Relaxed structures: Ge/Si0.59375Ge0.28125Sn0.125 on Ge(001)

Each layer is strained to the substrate's lattice, and an alloy is one quasirandom cell.

A superlattice of the two layers (Ge59Si31Sn6), relaxed in r2SCAN:
96
Lattice="7.9903 0 0 0 7.9903 0 0 0 33.7618" pbc="T T T"
Ge 3.986 0.002 0.64
Ge 3.987 3.984 0.621
Ge 0.006 4.109 0.716
Ge 0.007 7.865 0.786
Ge 2.018 4.012 2.102
Ge 5.97 4.011 2.087
Ge 2.03 7.965 2.132
Ge 5.959 7.967 2.115
Ge 1.997 2 3.509
Ge 5.993 2 3.5
Ge 5.955 5.983 3.542
Ge 2.035 5.982 3.555
Ge 3.997 1.999 4.929
Ge 7.988 1.997 4.929
Ge 7.987 5.988 4.926
Ge 3.998 5.985 4.993
Ge 3.997 0.012 6.372
Ge 3.997 3.978 6.372
Ge 7.989 3.993 6.352
Ge 7.989 7.988 6.353
Ge 1.995 0.004 7.783
Ge 5.996 0.004 7.786
Ge 1.997 3.99 7.774
Ge 5.994 3.989 7.777
Ge 1.998 2.004 9.2
Ge 5.993 2.004 9.201
Ge 2.001 5.985 9.195
Ge 5.99 5.985 9.195
Ge 0 2.015 10.606
Ge 3.996 2.003 10.625
Ge 0 5.978 10.607
Ge 3.996 5.988 10.625
Ge -0.001 0.006 11.981
Ge 3.997 0.001 12.04
Ge 0 3.992 12.053
Ge 3.997 3.995 12.06
Ge 1.965 0.006 13.414
Ge 6.027 0.005 13.421
Ge 1.994 3.991 13.482
Ge 5.998 3.992 13.486
Ge 1.98 1.966 14.876
Ge 6.012 1.968 14.883
Ge 1.965 6.025 14.852
Ge 6.027 6.024 14.863
Ge 3.991 6.124 16.194
Ge 3.992 1.877 16.26
Ge 0.005 1.969 16.343
Ge 0.007 6.024 16.343
Si 0.006 0.003 17.745
Sn 3.988 4.034 17.684
Si 3.992 7.96 17.704
Ge 0.01 3.994 17.759
Si 5.982 7.959 19.04
Si 2.011 7.972 19.064
Si 1.936 4.017 19.188
Si 6.058 4.029 19.151
Si 2.093 1.976 20.389
Ge 5.902 1.981 20.41
Si 6.014 6.013 20.44
Si 1.973 6.019 20.483
Si 4.016 6.025 21.739
Si 3.959 1.978 21.823
Si 7.961 6.014 21.826
Sn 0.038 1.996 21.897
Ge 3.975 4.05 23.146
Si 4.001 7.95 23.121
Si 0.006 4.154 23.291
Si 7.971 7.85 23.261
Ge 2.016 7.833 24.5
Ge 5.973 4.014 24.636
Si 2.004 4.17 24.559
Ge 5.965 7.972 24.573
Sn 2.058 2.006 25.91
Si 5.931 1.967 25.943
Si 2.026 6.006 26.035
Ge 5.963 6.023 26.07
Si 3.958 6.1 27.371
Ge 4.107 1.871 27.454
Ge 0.036 6.024 27.474
Sn 7.889 1.974 27.561
Sn 4.01 4.051 28.867
Si 4.008 7.909 28.858
Ge 7.986 4.109 29.021
Si 0.002 7.874 29.007
Si 2.044 7.945 30.258
Si 5.96 7.884 30.258
Si 1.957 4.021 30.387
Si 6.043 4.081 30.397
Si 2.1 1.963 31.567
Ge 5.896 1.96 31.555
Si 2.011 6.011 31.703
Si 5.986 6.016 31.747
Sn 0.023 1.956 33.044
Si 3.974 1.984 32.992
Si 0.012 6.024 33.045
Si 3.987 5.997 33.042
